Relaxed structures from a DFT study of H at the coincidence interface of Mo(110) with N-terminated TiN(111)

They can include metastable forms and reference structures, such as a clean host or a free molecule. Learned potentials proposed many of the starting structures, and made any amorphous part.

A periodic cell (HMo83N52Ti39), relaxed in r2SCAN with the first 40 atoms held:
175
Lattice="7.2762 2.5725 0 -1.819 12.8626 0 -0.2757 -3.5504 21.373" pbc="T T T"
Ti 0.015 -1.74 17.378
Ti 2.944 -1.738 17.407
Ti 1.447 0.794 17.412
Ti 4.363 0.821 17.388
Ti 2.827 3.326 17.446
Ti 5.783 3.336 17.439
Ti 4.052 11.103 17.44
Ti -0.108 3.313 17.484
Ti 4.223 5.902 17.507
Ti -0.28 8.522 17.497
Ti 1.272 5.947 17.57
Ti 2.655 8.497 17.606
Ti 5.615 8.504 17.551
N -0.018 -0.075 18.58
N 2.939 -0.001 18.638
N 1.364 2.379 18.619
N 4.292 2.438 18.578
N 1.493 -2.5 18.743
N 5.896 0.07 18.739
N 2.763 4.922 18.721
N 5.657 4.893 18.734
N -0.099 4.889 18.769
N 4.308 7.502 18.804
N 2.532 10.395 18.79
N 5.403 10.395 18.83
N 1.118 7.726 18.938
Mo 1.327 3.854 20.045
Mo 0.167 -1.526 20.117
Mo 2.932 -1.48 20.129
Mo 4.039 3.883 20.07
Mo 5.771 6.43 20.092
Mo 2.882 6.502 20.074
Mo -0.609 1.146 20.228
Mo 2.06 1.147 20.243
Mo 4.737 1.131 20.185
Mo -0.511 8.806 20.2
Mo 3.935 11.397 20.162
Mo 0.17 6.25 20.304
Mo 4.79 8.903 20.287
Mo 2.164 9.014 20.381
Mo 1.47 3.446 1.005
Mo 4.184 3.45 1.033
Mo 6.907 3.447 1.045
Mo 6.001 6.041 0.966
Mo 0.534 6.062 1.002
Mo 3.255 6.06 0.966
Mo 2.372 8.625 1.018
Mo 5.082 8.644 1.012
Mo 2.343 0.893 1.077
Mo -0.376 8.599 1.1
Mo -1.286 11.191 1.117
Mo 1.449 11.171 1.125
Mo 4.18 11.166 1.107
Mo 3.27 13.777 1.145
Mo -0.356 4.76 3.249
Mo 2.361 4.762 3.248
Mo 0.514 2.192 3.273
Mo 3.238 2.191 3.289
Mo 5.975 2.191 3.298
Mo 5.072 4.761 3.263
Mo 1.475 7.325 3.275
Mo 4.199 7.33 3.257
Mo 0.542 9.889 3.317
Mo 3.279 9.891 3.303
Mo 6.013 9.89 3.29
Mo -0.391 12.471 3.304
Mo 2.342 12.47 3.32
Mo 5.081 12.465 3.33
Mo 2.346 0.895 5.504
Mo 1.453 3.48 5.483
Mo 4.179 3.485 5.482
Mo 6.901 3.476 5.492
Mo 0.553 6.048 5.489
Mo 3.278 6.046 5.494
Mo 6.004 6.052 5.494
Mo -0.374 8.608 5.517
Mo 2.361 8.61 5.504
Mo 5.097 8.616 5.492
Mo -1.299 11.171 5.507
Mo 1.43 11.172 5.514
Mo 4.165 11.175 5.518
Mo 3.251 13.747 5.508
Mo 1.373 -0.433 7.722
Mo 0.582 2.201 7.733
Mo 3.252 2.174 7.701
Mo 5.945 2.152 7.699
Mo -0.269 4.811 7.692
Mo 2.441 4.805 7.716
Mo 5.16 4.795 7.729
Mo 1.495 7.343 7.741
Mo 4.2 7.386 7.706
Mo 2.277 12.428 7.747
Mo -1.253 7.327 7.752
Mo 0.502 9.865 7.766
Mo 3.264 9.884 7.763
Mo 5.02 12.432 7.763
H 5.589 6.691 8.957
Mo 4.566 0.782 10.044
Mo 2.668 8.44 10.041
Mo 5.573 8.442 10.045
Mo -0.211 8.453 10.036
Mo 1.296 11.05 10.021
Mo 4.177 11.036 10.029
Mo -1.6 11.07 10.025
Mo 1.583 0.746 10.062
Mo -0.137 3.296 10.082
Mo 2.827 3.303 10.057
Mo 5.84 3.294 10.066
Mo 1.215 5.868 10.052
Mo 4.151 5.868 10.081
N 3.045 -0.065 11.288
N 0.065 -0.042 11.291
N 1.366 2.53 11.32
N 4.342 2.542 11.301
N 2.719 5.07 11.347
N 5.677 5.086 11.34
N 1.229 7.599 11.347
N -0.198 10.191 11.312
N 2.702 10.176 11.325
N 5.603 10.158 11.326
N 4.165 12.778 11.295
N -0.216 5.057 11.353
N 4.137 7.615 11.351
Ti 1.52 -0.927 12.518
Ti 2.891 1.672 12.53
Ti 5.849 1.654 12.514
Ti 2.641 11.922 12.534
Ti -0.064 1.671 12.565
Ti 1.317 4.231 12.597
Ti 4.26 4.237 12.584
Ti -0.201 6.767 12.619
Ti 2.719 6.78 12.619
Ti 5.65 6.784 12.612
Ti -1.704 9.332 12.557
Ti 1.225 9.337 12.59
Ti 4.146 9.337 12.607
N 0.064 -1.799 13.728
N 1.455 0.779 13.721
N 4.398 0.782 13.718
N 5.777 3.353 13.736
N -0.122 3.361 13.787
N 2.825 3.356 13.762
N 1.27 5.928 13.818
N 4.207 5.931 13.806
N -0.237 8.482 13.795
N 2.687 8.484 13.815
N 5.615 8.494 13.818
N 1.179 11.059 13.751
N 4.111 11.054 13.773
Ti 0.005 -0.08 14.976
Ti 2.948 -0.09 14.981
Ti 5.878 -0.094 14.997
Ti 1.379 2.477 14.985
Ti 4.336 2.491 14.982
Ti 2.762 5.05 15.032
Ti 5.709 5.051 15.007
Ti -0.284 10.197 15.021
Ti 2.653 10.194 15.048
Ti -0.174 5.048 15.07
Ti 1.237 7.627 15.096
Ti 4.164 7.63 15.091
Ti 5.588 10.201 15.072
N 1.483 -0.926 16.183
N 4.419 -0.926 16.213
N -0.067 1.63 16.209
N 2.88 1.638 16.182
N 5.822 1.644 16.174
N 4.267 4.201 16.239
N -1.74 9.357 16.248
N 1.317 4.204 16.283
N -0.21 6.769 16.339
N 2.721 6.771 16.342
N 5.659 6.769 16.308
N 1.203 9.348 16.3
N 4.124 9.341 16.336

A periodic cell (HMo83N52Ti39), relaxed in r2SCAN with the first 40 atoms held:
175
Lattice="7.2762 2.5725 0 -1.819 12.8626 0 -0.2757 -3.5504 21.373" pbc="T T T"
Ti 0.015 -1.74 17.378
Ti 2.944 -1.738 17.407
Ti 1.447 0.794 17.412
Ti 4.363 0.821 17.388
Ti 2.827 3.326 17.446
Ti 5.783 3.336 17.439
Ti 4.052 11.103 17.44
Ti -0.108 3.313 17.484
Ti 4.223 5.902 17.507
Ti -0.28 8.522 17.497
Ti 1.272 5.947 17.57
Ti 2.655 8.497 17.606
Ti 5.615 8.504 17.551
N -0.018 -0.075 18.58
N 2.939 -0.001 18.638
N 1.364 2.379 18.619
N 4.292 2.438 18.578
N 1.493 -2.5 18.743
N 5.896 0.07 18.739
N 2.763 4.922 18.721
N 5.657 4.893 18.734
N -0.099 4.889 18.769
N 4.308 7.502 18.804
N 2.532 10.395 18.79
N 5.403 10.395 18.83
N 1.118 7.726 18.938
Mo 1.327 3.854 20.045
Mo 0.167 -1.526 20.117
Mo 2.932 -1.48 20.129
Mo 4.039 3.883 20.07
Mo 5.771 6.43 20.092
Mo 2.882 6.502 20.074
Mo -0.609 1.146 20.228
Mo 2.06 1.147 20.243
Mo 4.737 1.131 20.185
Mo -0.511 8.806 20.2
Mo 3.935 11.397 20.162
Mo 0.17 6.25 20.304
Mo 4.79 8.903 20.287
Mo 2.164 9.014 20.381
Mo 1.478 3.446 1.005
Mo 4.192 3.449 1.032
Mo 6.916 3.446 1.045
Mo 6.009 6.039 0.967
Mo 0.542 6.063 1.002
Mo 3.263 6.061 0.966
Mo 2.381 8.625 1.017
Mo 5.091 8.643 1.014
Mo 2.352 0.892 1.076
Mo -0.367 8.598 1.099
Mo -1.276 11.189 1.116
Mo 1.458 11.17 1.125
Mo 4.189 11.165 1.107
Mo 3.279 13.776 1.145
Mo 2.377 4.765 3.247
Mo 0.531 2.192 3.273
Mo 3.254 2.191 3.289
Mo 5.993 2.191 3.295
Mo -0.339 4.761 3.251
Mo 5.089 4.762 3.26
Mo 1.491 7.326 3.277
Mo 4.216 7.331 3.256
Mo 0.558 9.889 3.317
Mo 3.295 9.891 3.306
Mo 6.03 9.89 3.293
Mo -0.373 12.471 3.304
Mo 2.359 12.47 3.32
Mo 5.097 12.464 3.331
Mo 2.37 0.897 5.503
Mo 1.475 3.486 5.483
Mo 4.205 3.482 5.471
Mo 6.927 3.479 5.493
Mo 0.575 6.048 5.49
Mo 3.308 6.058 5.489
Mo 6.031 6.051 5.495
Mo -0.352 8.607 5.52
Mo 2.385 8.611 5.506
Mo 5.119 8.616 5.5
Mo -1.276 11.171 5.507
Mo 1.452 11.172 5.514
Mo 4.187 11.173 5.519
Mo 3.275 13.748 5.507
Mo 1.402 -0.43 7.721
Mo 0.616 2.209 7.733
Mo 3.295 2.175 7.704
Mo 5.977 2.156 7.696
Mo -0.291 4.819 7.707
Mo 2.512 4.822 7.676
Mo 5.196 4.803 7.728
Mo 1.527 7.348 7.74
Mo 4.272 7.362 7.729
Mo 2.304 12.427 7.743
Mo -1.225 7.324 7.76
Mo 0.524 9.866 7.767
Mo 3.289 9.875 7.765
Mo 5.043 12.431 7.76
H 1.163 4.162 8.96
Mo 4.553 0.775 10.044
Mo 1.202 5.88 10.049
Mo 2.673 8.45 10.04
Mo 5.559 8.44 10.044
Mo -0.217 8.459 10.037
Mo 4.179 11.038 10.03
Mo -1.606 11.072 10.025
Mo 1.293 11.059 10.024
Mo 1.562 0.746 10.072
Mo -0.205 3.307 10.09
Mo 2.804 3.295 10.069
Mo 5.815 3.298 10.062
Mo 4.138 5.881 10.057
N 3.033 -0.059 11.29
N 0.044 -0.039 11.291
N 1.339 2.533 11.326
N 4.319 2.543 11.297
N 2.708 5.07 11.346
N 5.645 5.081 11.341
N 1.225 7.592 11.336
N -0.202 10.196 11.311
N 2.699 10.181 11.324
N 5.601 10.172 11.336
N 4.158 12.782 11.294
N -0.23 5.061 11.352
N 4.132 7.612 11.351
Ti 1.511 -0.924 12.516
Ti 2.88 1.67 12.538
Ti 5.835 1.657 12.512
Ti 2.633 11.923 12.532
Ti -0.078 1.672 12.565
Ti 1.302 4.229 12.597
Ti 4.248 4.242 12.585
Ti -0.211 6.769 12.619
Ti 2.717 6.776 12.618
Ti 5.637 6.785 12.614
Ti -1.711 9.34 12.561
Ti 1.221 9.335 12.585
Ti 4.144 9.339 12.602
N 0.056 -1.794 13.728
N 1.444 0.78 13.722
N 4.391 0.782 13.718
N 5.767 3.353 13.737
N 1.173 11.059 13.749
N -0.133 3.361 13.788
N 2.814 3.357 13.762
N 1.264 5.93 13.816
N 4.199 5.932 13.81
N -0.24 8.484 13.794
N 2.682 8.486 13.812
N 5.608 8.495 13.819
N 4.105 11.055 13.773
Ti 0 -0.08 14.976
Ti 2.943 -0.088 14.981
Ti 5.873 -0.093 14.998
Ti 1.371 2.478 14.985
Ti 4.328 2.492 14.982
Ti 2.755 5.051 15.034
Ti 5.701 5.052 15.005
Ti -0.288 10.197 15.02
Ti 2.649 10.195 15.049
Ti -0.179 5.05 15.069
Ti 1.233 7.628 15.098
Ti 4.158 7.631 15.089
Ti 5.585 10.202 15.071
N 1.48 -0.926 16.182
N 4.416 -0.925 16.213
N -0.071 1.63 16.21
N 2.876 1.638 16.182
N 5.818 1.644 16.175
N 4.263 4.201 16.239
N -1.743 9.357 16.248
N 1.314 4.204 16.284
N -0.213 6.77 16.34
N 2.718 6.772 16.343
N 5.656 6.769 16.308
N 1.201 9.348 16.3
N 4.122 9.342 16.335

A periodic cell (HMo83N52Ti39), relaxed in r2SCAN with the first 40 atoms held:
175
Lattice="7.2762 2.5725 0 -1.819 12.8626 0 -0.2757 -3.5504 21.373" pbc="T T T"
Ti 0.015 -1.74 17.378
Ti 2.944 -1.738 17.407
Ti 1.447 0.794 17.412
Ti 4.363 0.821 17.388
Ti 2.827 3.326 17.446
Ti 5.783 3.336 17.439
Ti 4.052 11.103 17.44
Ti -0.108 3.313 17.484
Ti 4.223 5.902 17.507
Ti -0.28 8.522 17.497
Ti 1.272 5.947 17.57
Ti 2.655 8.497 17.606
Ti 5.615 8.504 17.551
N -0.018 -0.075 18.58
N 2.939 -0.001 18.638
N 1.364 2.379 18.619
N 4.292 2.438 18.578
N 1.493 -2.5 18.743
N 5.896 0.07 18.739
N 2.763 4.922 18.721
N 5.657 4.893 18.734
N -0.099 4.889 18.769
N 4.308 7.502 18.804
N 2.532 10.395 18.79
N 5.403 10.395 18.83
N 1.118 7.726 18.938
Mo 1.327 3.854 20.045
Mo 0.167 -1.526 20.117
Mo 2.932 -1.48 20.129
Mo 4.039 3.883 20.07
Mo 5.771 6.43 20.092
Mo 2.882 6.502 20.074
Mo -0.609 1.146 20.228
Mo 2.06 1.147 20.243
Mo 4.737 1.131 20.185
Mo -0.511 8.806 20.2
Mo 3.935 11.397 20.162
Mo 0.17 6.25 20.304
Mo 4.79 8.903 20.287
Mo 2.164 9.014 20.381
Mo 1.464 3.447 1.006
Mo 6.9 3.449 1.046
Mo 4.177 3.451 1.033
Mo 5.995 6.041 0.967
Mo 0.527 6.063 1.002
Mo 3.249 6.062 0.967
Mo 2.366 8.626 1.017
Mo 5.076 8.644 1.012
Mo 2.336 0.894 1.076
Mo -0.383 8.599 1.101
Mo -1.293 11.192 1.116
Mo 1.441 11.173 1.124
Mo 4.172 11.167 1.108
Mo 3.263 13.779 1.145
Mo -0.369 4.758 3.249
Mo 0.501 2.193 3.273
Mo 3.225 2.192 3.29
Mo 5.961 2.193 3.298
Mo 2.347 4.763 3.25
Mo 5.057 4.763 3.265
Mo 1.462 7.325 3.276
Mo 4.187 7.329 3.256
Mo 0.53 9.89 3.316
Mo 3.267 9.893 3.302
Mo 6 9.889 3.29
Mo -0.404 12.473 3.304
Mo 2.329 12.472 3.32
Mo 5.067 12.466 3.329
Mo 2.327 0.896 5.505
Mo 1.435 3.484 5.488
Mo 4.159 3.485 5.482
Mo 6.882 3.476 5.494
Mo 0.529 6.04 5.488
Mo 5.988 6.048 5.497
Mo 3.259 6.051 5.498
Mo -0.396 8.611 5.511
Mo 2.346 8.611 5.497
Mo 5.077 8.615 5.494
Mo -1.318 11.174 5.506
Mo 1.411 11.175 5.513
Mo 4.146 11.176 5.516
Mo 3.232 13.746 5.506
Mo 1.348 -0.431 7.727
Mo 0.547 2.204 7.728
Mo 3.228 2.169 7.7
Mo 5.919 2.151 7.701
Mo -0.317 4.806 7.714
Mo 2.419 4.807 7.72
Mo 5.139 4.79 7.737
Mo 1.414 7.385 7.701
Mo 4.232 7.366 7.716
Mo 2.257 12.428 7.75
Mo -1.283 7.322 7.753
Mo 0.479 9.877 7.764
Mo 3.243 9.882 7.758
Mo 4.999 12.431 7.762
H 2.735 6.657 8.958
Mo 4.577 0.782 10.041
Mo -0.218 8.447 10.036
Mo 2.682 8.438 10.042
Mo 5.578 8.432 10.047
Mo 1.293 11.048 10.023
Mo 4.184 11.029 10.028
Mo -1.593 11.06 10.016
Mo 1.606 0.759 10.063
Mo -0.132 3.31 10.062
Mo 2.844 3.292 10.06
Mo 5.866 3.295 10.066
Mo 1.234 5.857 10.068
Mo 4.215 5.852 10.097
N 3.056 -0.069 11.289
N 0.085 -0.05 11.287
N 1.374 2.533 11.319
N 4.362 2.54 11.3
N -0.204 5.059 11.349
N 5.706 5.08 11.343
N 1.232 7.6 11.346
N -0.195 10.188 11.314
N 2.705 10.159 11.315
N 5.607 10.165 11.339
N 4.173 12.774 11.294
N 2.741 5.068 11.352
N 4.148 7.611 11.355
Ti 1.53 -0.927 12.52
Ti 2.904 1.669 12.529
Ti 5.858 1.65 12.514
Ti 2.65 11.912 12.528
Ti -0.053 1.672 12.558
Ti 1.323 4.226 12.598
Ti 4.271 4.235 12.586
Ti -0.199 6.769 12.619
Ti 2.728 6.777 12.618
Ti 5.663 6.786 12.612
Ti -1.698 9.333 12.564
Ti 1.228 9.334 12.595
Ti 4.155 9.335 12.609
N 0.071 -1.799 13.73
N 1.463 0.779 13.72
N 4.406 0.777 13.716
N 5.786 3.351 13.735
N -0.114 3.359 13.789
N 2.833 3.355 13.761
N 1.277 5.927 13.815
N 4.216 5.93 13.806
N -0.231 8.48 13.798
N 2.693 8.483 13.815
N 5.621 8.491 13.82
N 1.186 11.058 13.752
N 4.115 11.053 13.774
Ti 0.01 -0.082 14.976
Ti 2.953 -0.091 14.98
Ti 5.881 -0.095 14.998
Ti 1.387 2.475 14.984
Ti 4.341 2.491 14.982
Ti 2.769 5.048 15.034
Ti 5.717 5.049 15.006
Ti -0.28 10.195 15.021
Ti 2.656 10.194 15.05
Ti -0.168 5.049 15.07
Ti 1.242 7.625 15.098
Ti 4.169 7.627 15.091
Ti 5.592 10.2 15.069
N 1.486 -0.927 16.183
N 4.421 -0.927 16.214
N -0.063 1.629 16.209
N 2.884 1.637 16.181
N 5.824 1.643 16.174
N 4.271 4.2 16.239
N -1.739 9.356 16.249
N 1.32 4.203 16.283
N -0.208 6.769 16.34
N 2.723 6.771 16.343
N 5.662 6.768 16.308
N 1.205 9.347 16.301
N 4.126 9.341 16.336

A periodic cell (HMo83N52Ti39), relaxed in r2SCAN with the first 40 atoms held:
175
Lattice="7.2762 2.5725 0 -1.819 12.8626 0 -0.2757 -3.5504 21.373" pbc="T T T"
Ti 0.015 -1.74 17.378
Ti 2.944 -1.738 17.407
Ti 1.447 0.794 17.412
Ti 4.363 0.821 17.388
Ti 2.827 3.326 17.446
Ti 5.783 3.336 17.439
Ti 4.052 11.103 17.44
Ti -0.108 3.313 17.484
Ti 4.223 5.902 17.507
Ti -0.28 8.522 17.497
Ti 1.272 5.947 17.57
Ti 2.655 8.497 17.606
Ti 5.615 8.504 17.551
N -0.018 -0.075 18.58
N 2.939 -0.001 18.638
N 1.364 2.379 18.619
N 4.292 2.438 18.578
N 1.493 -2.5 18.743
N 5.896 0.07 18.739
N 2.763 4.922 18.721
N 5.657 4.893 18.734
N -0.099 4.889 18.769
N 4.308 7.502 18.804
N 2.532 10.395 18.79
N 5.403 10.395 18.83
N 1.118 7.726 18.938
Mo 1.327 3.854 20.045
Mo 0.167 -1.526 20.117
Mo 2.932 -1.48 20.129
Mo 4.039 3.883 20.07
Mo 5.771 6.43 20.092
Mo 2.882 6.502 20.074
Mo -0.609 1.146 20.228
Mo 2.06 1.147 20.243
Mo 4.737 1.131 20.185
Mo -0.511 8.806 20.2
Mo 3.935 11.397 20.162
Mo 0.17 6.25 20.304
Mo 4.79 8.903 20.287
Mo 2.164 9.014 20.381
Mo 1.485 3.445 1.006
Mo 4.199 3.449 1.032
Mo 6.924 3.446 1.044
Mo 6.016 6.04 0.967
Mo 0.549 6.062 1.003
Mo 3.27 6.061 0.967
Mo 2.389 8.624 1.017
Mo 5.099 8.643 1.013
Mo 2.36 0.892 1.076
Mo -0.358 8.597 1.099
Mo -1.268 11.189 1.116
Mo 1.466 11.168 1.124
Mo 4.197 11.163 1.107
Mo 3.287 13.776 1.144
Mo -0.324 4.764 3.249
Mo 0.548 2.194 3.27
Mo 3.271 2.193 3.29
Mo 6.008 2.191 3.295
Mo 2.393 4.767 3.25
Mo 5.105 4.764 3.26
Mo 1.506 7.326 3.279
Mo 4.23 7.332 3.258
Mo 0.573 9.887 3.317
Mo 3.309 9.892 3.304
Mo 6.045 9.89 3.295
Mo -0.356 12.471 3.3
Mo 2.374 12.47 3.319
Mo 5.112 12.464 3.329
Mo -0.32 0.903 5.477
Mo 2.396 0.903 5.506
Mo 1.502 3.487 5.487
Mo 4.225 3.491 5.473
Mo 0.598 6.049 5.5
Mo 3.327 6.057 5.494
Mo 6.06 6.063 5.487
Mo -0.333 8.606 5.521
Mo 2.404 8.61 5.509
Mo 5.138 8.62 5.499
Mo -1.252 11.171 5.504
Mo 1.473 11.172 5.513
Mo 4.206 11.174 5.518
Mo 3.299 13.75 5.506
Mo 1.433 -0.427 7.715
Mo 0.662 2.224 7.738
Mo 3.333 2.186 7.711
Mo 6.018 2.157 7.689
Mo -0.233 4.812 7.716
Mo 2.486 4.816 7.715
Mo 5.286 4.829 7.669
Mo 1.552 7.344 7.749
Mo 4.298 7.366 7.726
Mo 2.329 12.432 7.742
Mo -1.205 7.319 7.762
Mo 0.543 9.865 7.766
Mo 3.308 9.876 7.767
Mo 5.064 12.431 7.757
H 3.992 4.234 8.967
Mo 1.191 5.874 10.05
Mo 5.562 8.45 10.041
Mo -0.216 8.463 10.039
Mo 2.666 8.454 10.04
Mo 4.177 11.047 10.03
Mo -1.613 11.07 10.023
Mo 1.291 11.062 10.022
Mo 1.537 0.742 10.073
Mo 4.536 0.777 10.057
Mo -0.211 3.323 10.057
Mo 2.732 3.297 10.1
Mo 5.781 3.292 10.065
Mo 4.119 5.895 10.055
N 3.015 -0.057 11.291
N 0.011 -0.034 11.282
N 1.297 2.523 11.335
N 4.297 2.543 11.312
N 2.692 5.074 11.348
N 5.639 5.082 11.334
N 1.222 7.604 11.345
N 4.129 7.607 11.34
N -0.208 10.201 11.309
N 2.697 10.185 11.323
N 5.598 10.176 11.335
N 4.15 12.787 11.294
N -0.236 5.058 11.351
Ti 1.495 -0.922 12.512
Ti 2.864 1.67 12.54
Ti 5.824 1.654 12.52
Ti 2.623 11.925 12.53
Ti -0.092 1.676 12.569
Ti 1.285 4.23 12.601
Ti 4.233 4.242 12.583
Ti -0.213 6.771 12.613
Ti 2.707 6.779 12.619
Ti 5.634 6.78 12.611
Ti -1.719 9.342 12.558
Ti 1.215 9.342 12.586
Ti 4.14 9.338 12.598
N 0.049 -1.794 13.729
N 1.434 0.779 13.723
N 4.38 0.783 13.72
N 5.755 3.355 13.739
N 1.165 11.064 13.748
N -0.142 3.362 13.792
N 2.803 3.358 13.763
N 1.257 5.931 13.817
N 4.192 5.934 13.809
N -0.246 8.485 13.793
N 2.678 8.487 13.81
N 5.603 8.496 13.815
N 4.098 11.055 13.77
Ti -0.007 -0.08 14.977
Ti 2.939 -0.089 14.982
Ti 5.869 -0.092 14.998
Ti 1.362 2.479 14.985
Ti 4.32 2.493 14.983
Ti 2.749 5.052 15.034
Ti 5.693 5.054 15.007
Ti -0.293 10.198 15.02
Ti 2.647 10.194 15.049
Ti -0.186 5.052 15.068
Ti 1.229 7.629 15.097
Ti 4.153 7.633 15.091
Ti 5.581 10.204 15.072
N 1.477 -0.926 16.183
N 4.413 -0.926 16.212
N -0.076 1.63 16.211
N 2.871 1.638 16.183
N 5.814 1.644 16.175
N 4.26 4.202 16.24
N -1.745 9.358 16.247
N 1.311 4.205 16.284
N -0.214 6.771 16.339
N 2.716 6.773 16.343
N 5.653 6.77 16.308
N 1.199 9.349 16.299
N 4.12 9.342 16.335

A periodic cell (HMo83N52Ti39), relaxed in r2SCAN with the first 40 atoms held:
175
Lattice="7.2762 2.5725 0 -1.819 12.8626 0 -0.2757 -3.5504 21.373" pbc="T T T"
Ti 0.015 -1.74 17.378
Ti 2.944 -1.738 17.407
Ti 1.447 0.794 17.412
Ti 4.363 0.821 17.388
Ti 2.827 3.326 17.446
Ti 5.783 3.336 17.439
Ti 4.052 11.103 17.44
Ti -0.108 3.313 17.484
Ti 4.223 5.902 17.507
Ti -0.28 8.522 17.497
Ti 1.272 5.947 17.57
Ti 2.655 8.497 17.606
Ti 5.615 8.504 17.551
N -0.018 -0.075 18.58
N 2.939 -0.001 18.638
N 1.364 2.379 18.619
N 4.292 2.438 18.578
N 1.493 -2.5 18.743
N 5.896 0.07 18.739
N 2.763 4.922 18.721
N 5.657 4.893 18.734
N -0.099 4.889 18.769
N 4.308 7.502 18.804
N 2.532 10.395 18.79
N 5.403 10.395 18.83
N 1.118 7.726 18.938
Mo 1.327 3.854 20.045
Mo 0.167 -1.526 20.117
Mo 2.932 -1.48 20.129
Mo 4.039 3.883 20.07
Mo 5.771 6.43 20.092
Mo 2.882 6.502 20.074
Mo -0.609 1.146 20.228
Mo 2.06 1.147 20.243
Mo 4.737 1.131 20.185
Mo -0.511 8.806 20.2
Mo 3.935 11.397 20.162
Mo 0.17 6.25 20.304
Mo 4.79 8.903 20.287
Mo 2.164 9.014 20.381
Mo 1.476 3.446 1.004
Mo 4.19 3.448 1.03
Mo 6.914 3.445 1.043
Mo 6.008 6.04 0.966
Mo 0.54 6.062 1.001
Mo 3.26 6.059 0.967
Mo 2.38 8.623 1.017
Mo 5.089 8.642 1.013
Mo 2.351 0.891 1.075
Mo -0.368 8.596 1.1
Mo -1.277 11.188 1.115
Mo 1.457 11.168 1.125
Mo 4.188 11.163 1.106
Mo 3.278 13.775 1.143
Mo -0.342 4.76 3.249
Mo 2.375 4.767 3.244
Mo 0.529 2.191 3.268
Mo 3.253 2.19 3.286
Mo 5.991 2.189 3.293
Mo 5.086 4.763 3.26
Mo 1.488 7.324 3.278
Mo 4.213 7.33 3.256
Mo 0.557 9.885 3.316
Mo 3.293 9.888 3.305
Mo 6.027 9.888 3.293
Mo -0.375 12.468 3.301
Mo 2.359 12.465 3.316
Mo 5.095 12.462 3.33
Mo 2.376 0.89 5.492
Mo 1.476 3.489 5.475
Mo 4.199 3.486 5.471
Mo 6.923 3.477 5.482
Mo 0.57 6.047 5.494
Mo 3.301 6.05 5.499
Mo 6.023 6.053 5.488
Mo -0.355 8.604 5.52
Mo 2.381 8.606 5.508
Mo 5.114 8.613 5.498
Mo -1.276 11.168 5.503
Mo 1.451 11.17 5.513
Mo 4.185 11.171 5.52
Mo 3.276 13.748 5.507
Mo 1.41 -0.437 7.714
Mo 0.646 2.227 7.657
Mo 3.297 2.185 7.702
Mo 5.977 2.157 7.687
Mo -0.269 4.807 7.707
Mo 2.47 4.811 7.714
Mo 5.164 4.799 7.723
Mo 1.525 7.342 7.745
Mo 4.271 7.359 7.726
Mo 2.303 12.428 7.745
Mo -1.228 7.319 7.761
Mo 0.521 9.862 7.763
Mo 3.289 9.873 7.764
Mo 5.039 12.432 7.761
H -0.013 1.631 9.304
Mo 4.556 0.781 10.048
Mo 2.673 8.449 10.044
Mo 5.562 8.443 10.043
Mo -0.214 8.464 10.043
Mo 1.294 11.045 10.012
Mo 4.179 11.042 10.03
Mo -1.605 11.079 10.021
Mo 1.588 0.739 10.083
Mo 2.785 3.311 10.059
Mo 5.77 3.28 10.1
Mo -0.2 3.367 10.064
Mo 1.217 5.879 10.051
Mo 4.151 5.877 10.061
N 3.037 -0.074 11.29
N 0.043 -0.04 11.299
N 1.331 2.537 11.319
N 4.297 2.533 11.316
N -0.224 5.069 11.348
N 2.712 5.074 11.346
N 5.655 5.087 11.34
N 1.225 7.605 11.346
N 4.134 7.613 11.35
N -0.203 10.202 11.31
N 2.7 10.183 11.323
N 5.602 10.172 11.335
N 4.159 12.783 11.295
Ti 1.507 -0.929 12.53
Ti 5.836 1.649 12.524
Ti 2.879 1.674 12.541
Ti 2.629 11.923 12.532
Ti -0.079 1.676 12.564
Ti 1.306 4.227 12.599
Ti 4.241 4.246 12.586
Ti -0.208 6.768 12.615
Ti 2.715 6.78 12.612
Ti 5.641 6.782 12.612
Ti -1.711 9.339 12.559
Ti 1.221 9.341 12.588
Ti 4.146 9.34 12.601
N 0.055 -1.796 13.733
N 1.444 0.781 13.723
N 4.389 0.781 13.723
N 5.765 3.356 13.737
N -0.132 3.363 13.79
N 2.813 3.358 13.766
N 1.264 5.932 13.815
N 4.199 5.934 13.808
N -0.241 8.483 13.793
N 2.684 8.486 13.812
N 5.609 8.496 13.817
N 1.174 11.06 13.754
N 4.105 11.056 13.773
Ti -0.002 -0.078 14.977
Ti 2.944 -0.089 14.982
Ti 5.875 -0.092 14.999
Ti 1.369 2.479 14.985
Ti 4.326 2.493 14.98
Ti 2.754 5.052 15.033
Ti 5.702 5.054 15.008
Ti -0.288 10.198 15.021
Ti -0.18 5.052 15.07
Ti 1.233 7.629 15.098
Ti 4.16 7.631 15.09
Ti 2.649 10.195 15.05
Ti 5.585 10.202 15.073
N 1.48 -0.926 16.184
N 4.417 -0.925 16.214
N -0.072 1.631 16.211
N 2.875 1.638 16.182
N 5.817 1.645 16.175
N 4.263 4.202 16.239
N -1.742 9.357 16.248
N 1.314 4.205 16.284
N -0.212 6.77 16.34
N 2.719 6.772 16.342
N 5.656 6.771 16.308
N 1.201 9.348 16.3
N 4.122 9.342 16.335
